Relaxed structures: Pm-3m Fe4N(100) on C2/m TaSb2(20-1)

4 cells of Fe4N(100) on 2 of TaSb2(20-1), with [010] along [010]; the film is strained by −3.1% and −4.5% in the plane and +4.2% along its normal. The learned potential PET-MAD placed the film on the substrate, for up to three pairs of terminations. DFT then relaxed up to 6 Å on each side of the interface, with the rest of the substrate held and the rest of the film rigid, and the same atoms of each slab alone.

The interface (64 Fe, 16 N, 24 Sb and 12 Ta atoms), relaxed in r2SCAN+rVV10:
116
Lattice="3.6719 0 0 0 14.4683 0 0 0 43.2" pbc="T T F"
Sb 3.666 6.506 7.082
Sb 1.83 13.741 7.082
Sb 3.667 2.455 7.331
Sb 1.831 9.689 7.331
Ta 1.83 4.561 8.198
Ta 3.666 11.795 8.198
Ta 3.668 0.157 9.26
Ta 1.832 7.391 9.26
Sb 1.83 2.238 9.807
Sb 3.666 9.472 9.807
Sb 3.669 5.35 10.232
Sb 1.833 12.584 10.232
Sb 1.836 7.207 12.174
Sb 0 14.442 12.174
Sb 1.836 3.079 12.496
Sb 0 10.313 12.496
Ta 0 5.157 13.134
Ta 1.836 12.391 13.134
Ta 1.836 0.802 14.28
Ta 0 8.036 14.28
Sb 0 2.88 14.918
Sb 1.836 10.114 14.918
Sb 1.836 5.986 15.24
Sb 0 13.22 15.24
Sb 1.778 0.627 17.24
Sb 0.058 7.862 17.24
Sb 3.635 3.695 17.606
Sb 1.874 10.929 17.607
Ta 1.864 5.79 18.164
Ta 3.644 13.024 18.164
Ta 3.561 1.428 19.392
Ta 1.947 8.662 19.393
Sb 1.654 3.492 20.167
Sb 0.118 6.593 20.225
Sb 0.183 10.726 20.168
Sb 1.718 13.828 20.225
Fe 1.033 1.375 22.091
Fe 0.795 8.61 22.089
Fe 0.935 5.026 22.27
Fe 0.894 12.262 22.269
Fe 2.929 3.149 22.375
Fe 2.571 10.384 22.371
Fe 2.636 6.879 22.531
Fe 2.863 14.113 22.535
N 1.017 1.406 24.245
Fe 2.85 1.445 24.188
Fe 1.001 3.207 24.229
N 0.811 8.641 24.245
Fe 2.65 8.679 24.186
Fe 0.826 10.441 24.227
N 0.932 5.021 24.271
Fe 2.767 4.992 24.266
Fe 0.848 6.838 24.288
Fe 2.733 12.224 24.266
N 0.896 12.255 24.271
Fe 0.98 14.072 24.29
Fe 0.956 1.425 26.214
Fe 2.782 3.205 26.21
Fe 0.923 5.011 26.233
Fe 2.72 6.843 26.207
Fe 0.871 8.659 26.214
Fe 2.717 10.438 26.21
Fe 0.904 12.244 26.233
Fe 2.779 14.077 26.207
N 0.913 1.407 28.192
Fe 2.749 1.407 28.192
Fe 0.913 3.215 28.192
N 0.913 5.024 28.192
Fe 2.749 5.024 28.192
Fe 0.913 6.832 28.192
N 0.913 8.641 28.192
Fe 2.749 8.641 28.192
Fe 0.913 10.449 28.192
N 0.913 12.258 28.192
Fe 2.749 12.258 28.192
Fe 0.913 14.066 28.192
Fe 0.913 1.407 30.166
Fe 2.749 3.215 30.166
Fe 0.913 5.024 30.166
Fe 2.749 6.832 30.166
Fe 0.913 8.641 30.166
Fe 2.749 10.449 30.166
Fe 0.913 12.258 30.166
Fe 2.749 14.066 30.166
N 0.913 1.407 32.141
Fe 2.749 1.407 32.141
Fe 0.913 3.215 32.141
N 0.913 5.024 32.141
Fe 2.749 5.024 32.141
Fe 0.913 6.832 32.141
N 0.913 8.641 32.141
Fe 2.749 8.641 32.141
Fe 0.913 10.449 32.141
N 0.913 12.258 32.141
Fe 2.749 12.258 32.141
Fe 0.913 14.066 32.141
Fe 0.913 1.407 34.115
Fe 2.749 3.215 34.115
Fe 0.913 5.024 34.115
Fe 2.749 6.832 34.115
Fe 0.913 8.641 34.115
Fe 2.749 10.449 34.115
Fe 0.913 12.258 34.115
Fe 2.749 14.066 34.115
N 0.913 1.407 36.09
Fe 2.749 1.407 36.09
Fe 0.913 3.215 36.09
N 0.913 5.024 36.09
Fe 2.749 5.024 36.09
Fe 0.913 6.832 36.09
N 0.913 8.641 36.09
Fe 2.749 8.641 36.09
Fe 0.913 10.449 36.09
N 0.913 12.258 36.09
Fe 2.749 12.258 36.09
Fe 0.913 14.066 36.09

The strained slab of Pm-3m Fe4N(100) alone (64 Fe and 16 N atoms), relaxed in r2SCAN+rVV10:
80
Lattice="3.6719 0 0 0 14.4683 0 0 0 26.88" pbc="T T F"
Fe 0.893 1.376 6.419
Fe 0.893 4.995 6.418
Fe 0.893 8.611 6.418
Fe 0.893 12.228 6.418
Fe 2.736 3.18 6.659
Fe 2.736 6.798 6.659
Fe 2.736 10.415 6.658
Fe 2.736 14.031 6.658
N 0.905 1.365 8.548
Fe 2.741 1.365 8.473
Fe 0.905 3.173 8.47
N 0.906 4.981 8.548
Fe 2.741 4.982 8.473
Fe 0.904 6.79 8.469
N 0.905 8.599 8.548
Fe 2.741 8.6 8.473
Fe 0.904 10.407 8.47
N 0.905 12.216 8.548
Fe 2.741 12.217 8.473
Fe 0.904 14.024 8.47
Fe 0.909 1.359 10.479
Fe 2.745 3.168 10.481
Fe 0.91 4.976 10.479
Fe 2.746 6.785 10.481
Fe 0.909 8.593 10.479
Fe 2.745 10.402 10.481
Fe 0.909 12.21 10.479
Fe 2.745 14.019 10.481
N 0.911 1.357 12.453
Fe 2.747 1.357 12.453
Fe 0.911 3.166 12.453
N 0.911 4.975 12.453
Fe 2.747 4.975 12.453
Fe 0.911 6.783 12.453
N 0.911 8.592 12.453
Fe 2.747 8.592 12.453
Fe 0.911 10.4 12.453
N 0.911 12.209 12.453
Fe 2.747 12.209 12.453
Fe 0.911 14.017 12.453
Fe 0.911 1.357 14.427
Fe 2.747 3.166 14.427
Fe 0.911 4.975 14.427
Fe 2.747 6.783 14.427
Fe 0.911 8.592 14.427
Fe 2.747 10.4 14.427
Fe 0.911 12.209 14.427
Fe 2.747 14.017 14.427
N 0.911 1.357 16.402
Fe 2.747 1.357 16.402
Fe 0.911 3.166 16.402
N 0.911 4.975 16.402
Fe 2.747 4.975 16.402
Fe 0.911 6.783 16.402
N 0.911 8.592 16.402
Fe 2.747 8.592 16.402
Fe 0.911 10.4 16.402
N 0.911 12.209 16.402
Fe 2.747 12.209 16.402
Fe 0.911 14.017 16.402
Fe 0.911 1.357 18.376
Fe 2.747 3.166 18.376
Fe 0.911 4.975 18.376
Fe 2.747 6.783 18.376
Fe 0.911 8.592 18.376
Fe 2.747 10.4 18.376
Fe 0.911 12.209 18.376
Fe 2.747 14.017 18.376
N 0.911 1.357 20.35
Fe 2.747 1.357 20.35
Fe 0.911 3.166 20.35
N 0.911 4.975 20.35
Fe 2.747 4.975 20.35
Fe 0.911 6.783 20.35
N 0.911 8.592 20.35
Fe 2.747 8.592 20.35
Fe 0.911 10.4 20.35
N 0.911 12.209 20.35
Fe 2.747 12.209 20.35
Fe 0.911 14.017 20.35

The interface (64 Fe, 16 N, 24 Sb and 12 Ta atoms), relaxed in r2SCAN+rVV10:
116
Lattice="3.6719 0 0 0 14.4683 0 0 0 43.2" pbc="T T F"
Sb 3.666 6.506 6.935
Sb 1.83 13.741 6.935
Sb 3.667 2.455 7.184
Sb 1.831 9.689 7.184
Ta 1.83 4.561 8.051
Ta 3.666 11.795 8.051
Ta 3.668 0.157 9.114
Ta 1.832 7.391 9.114
Sb 1.83 2.238 9.66
Sb 3.666 9.472 9.66
Sb 3.669 5.35 10.085
Sb 1.833 12.584 10.085
Sb 1.836 7.207 12.027
Sb 0 14.442 12.027
Sb 1.836 3.079 12.349
Sb 0 10.313 12.349
Ta 0 5.157 12.987
Ta 1.836 12.391 12.987
Ta 1.836 0.802 14.133
Ta 0 8.036 14.133
Sb 0 2.88 14.771
Sb 1.836 10.114 14.771
Sb 1.836 5.986 15.093
Sb 0 13.22 15.093
Sb 3.671 7.845 17.044
Sb 1.834 0.615 17.167
Sb 1.835 10.969 17.428
Sb 3.669 3.684 17.531
Ta 3.671 13.026 18.021
Ta 1.834 5.802 18.053
Ta 1.834 8.704 19.095
Ta 3.666 1.442 19.5
Sb 0.005 10.699 19.926
Sb 0.001 6.787 20.049
Sb 1.828 3.657 20.073
Sb 1.833 13.669 20.072
N 3.657 1.349 21.502
Fe 3.647 3.079 22.345
Fe 1.779 8.697 22.25
Fe 1.815 1.442 22.464
N 3.611 8.687 22.507
Fe 0.029 10.561 22.548
Fe 1.811 4.776 22.583
N 3.646 4.984 22.606
N 3.659 12.4 22.592
Fe 1.827 12.651 22.581
Fe 3.647 14.31 22.637
Fe 3.635 6.822 22.651
Fe 3.619 8.715 24.419
Fe 3.637 1.492 24.483
Fe 1.801 3.168 24.458
Fe 3.638 4.953 24.492
Fe 1.792 6.838 24.458
Fe 1.805 10.544 24.46
Fe 3.641 12.366 24.492
Fe 1.803 14.202 24.543
Fe 3.627 6.885 26.429
Fe 1.787 8.695 26.428
N 3.623 8.693 26.414
Fe 3.628 10.501 26.438
Fe 1.794 1.469 26.458
N 3.63 1.461 26.491
Fe 3.63 3.266 26.476
Fe 1.796 5.072 26.456
N 3.632 5.072 26.451
Fe 1.796 12.306 26.468
N 3.632 12.315 26.454
Fe 3.631 14.124 26.485
Fe 3.626 1.464 28.428
Fe 1.79 3.272 28.428
Fe 3.626 5.081 28.428
Fe 1.79 6.889 28.428
Fe 3.626 8.698 28.428
Fe 1.79 10.506 28.428
Fe 3.626 12.315 28.428
Fe 1.79 14.123 28.428
Fe 1.79 1.464 30.402
N 3.626 1.464 30.402
Fe 3.626 3.272 30.402
Fe 1.79 5.081 30.402
N 3.626 5.081 30.402
Fe 3.626 6.889 30.402
Fe 1.79 8.698 30.402
N 3.626 8.698 30.402
Fe 3.626 10.506 30.402
Fe 1.79 12.315 30.402
N 3.626 12.315 30.402
Fe 3.626 14.123 30.402
Fe 3.626 1.464 32.376
Fe 1.79 3.272 32.376
Fe 3.626 5.081 32.376
Fe 1.79 6.889 32.376
Fe 3.626 8.698 32.376
Fe 1.79 10.506 32.376
Fe 3.626 12.315 32.376
Fe 1.79 14.123 32.376
Fe 1.79 1.464 34.351
N 3.626 1.464 34.351
Fe 3.626 3.272 34.351
Fe 1.79 5.081 34.351
N 3.626 5.081 34.351
Fe 3.626 6.889 34.351
Fe 1.79 8.698 34.351
N 3.626 8.698 34.351
Fe 3.626 10.506 34.351
Fe 1.79 12.315 34.351
N 3.626 12.315 34.351
Fe 3.626 14.123 34.351
Fe 3.626 1.464 36.325
Fe 1.79 3.272 36.325
Fe 3.626 5.081 36.325
Fe 1.79 6.889 36.325
Fe 3.626 8.698 36.325
Fe 1.79 10.506 36.325
Fe 3.626 12.315 36.325
Fe 1.79 14.123 36.325

The strained slab of Pm-3m Fe4N(100) alone (64 Fe and 16 N atoms), relaxed in r2SCAN+rVV10:
80
Lattice="3.6719 0 0 0 14.4683 0 0 0 26.88" pbc="T T F"
N 3.662 1.439 6.344
N 3.662 5.056 6.344
N 3.662 8.673 6.344
N 3.662 12.29 6.344
Fe 1.826 1.439 6.595
Fe 1.826 5.056 6.595
Fe 1.826 8.673 6.595
Fe 1.826 12.29 6.595
Fe 3.663 3.248 6.663
Fe 3.663 6.865 6.662
Fe 3.663 10.482 6.662
Fe 3.663 14.099 6.662
Fe 3.663 1.439 8.501
Fe 1.827 3.247 8.488
Fe 3.663 5.056 8.501
Fe 1.827 6.864 8.488
Fe 3.663 8.673 8.501
Fe 1.827 10.481 8.488
Fe 3.663 12.29 8.501
Fe 1.827 14.098 8.488
Fe 1.827 1.439 10.471
N 3.663 1.439 10.503
Fe 3.663 3.248 10.472
Fe 1.827 5.056 10.471
N 3.663 5.056 10.503
Fe 3.663 6.865 10.472
Fe 1.827 8.673 10.471
N 3.663 8.673 10.503
Fe 3.663 10.482 10.472
Fe 1.827 12.29 10.471
N 3.663 12.29 10.503
Fe 3.663 14.099 10.472
Fe 3.664 1.44 12.453
Fe 1.828 3.248 12.453
Fe 3.664 5.056 12.453
Fe 1.828 6.865 12.453
Fe 3.664 8.674 12.453
Fe 1.828 10.482 12.453
Fe 3.664 12.291 12.453
Fe 1.828 14.099 12.453
Fe 1.828 1.44 14.427
N 3.664 1.44 14.427
Fe 3.664 3.248 14.427
Fe 1.828 5.056 14.427
N 3.664 5.056 14.427
Fe 3.664 6.865 14.427
Fe 1.828 8.674 14.427
N 3.664 8.674 14.427
Fe 3.664 10.482 14.427
Fe 1.828 12.291 14.427
N 3.664 12.291 14.427
Fe 3.664 14.099 14.427
Fe 3.664 1.44 16.402
Fe 1.828 3.248 16.402
Fe 3.664 5.056 16.402
Fe 1.828 6.865 16.402
Fe 3.664 8.674 16.402
Fe 1.828 10.482 16.402
Fe 3.664 12.291 16.402
Fe 1.828 14.099 16.402
Fe 1.828 1.44 18.376
N 3.664 1.44 18.376
Fe 3.664 3.248 18.376
Fe 1.828 5.056 18.376
N 3.664 5.056 18.376
Fe 3.664 6.865 18.376
Fe 1.828 8.674 18.376
N 3.664 8.674 18.376
Fe 3.664 10.482 18.376
Fe 1.828 12.291 18.376
N 3.664 12.291 18.376
Fe 3.664 14.099 18.376
Fe 3.664 1.44 20.35
Fe 1.828 3.248 20.35
Fe 3.664 5.056 20.35
Fe 1.828 6.865 20.35
Fe 3.664 8.674 20.35
Fe 1.828 10.482 20.35
Fe 3.664 12.291 20.35
Fe 1.828 14.099 20.35
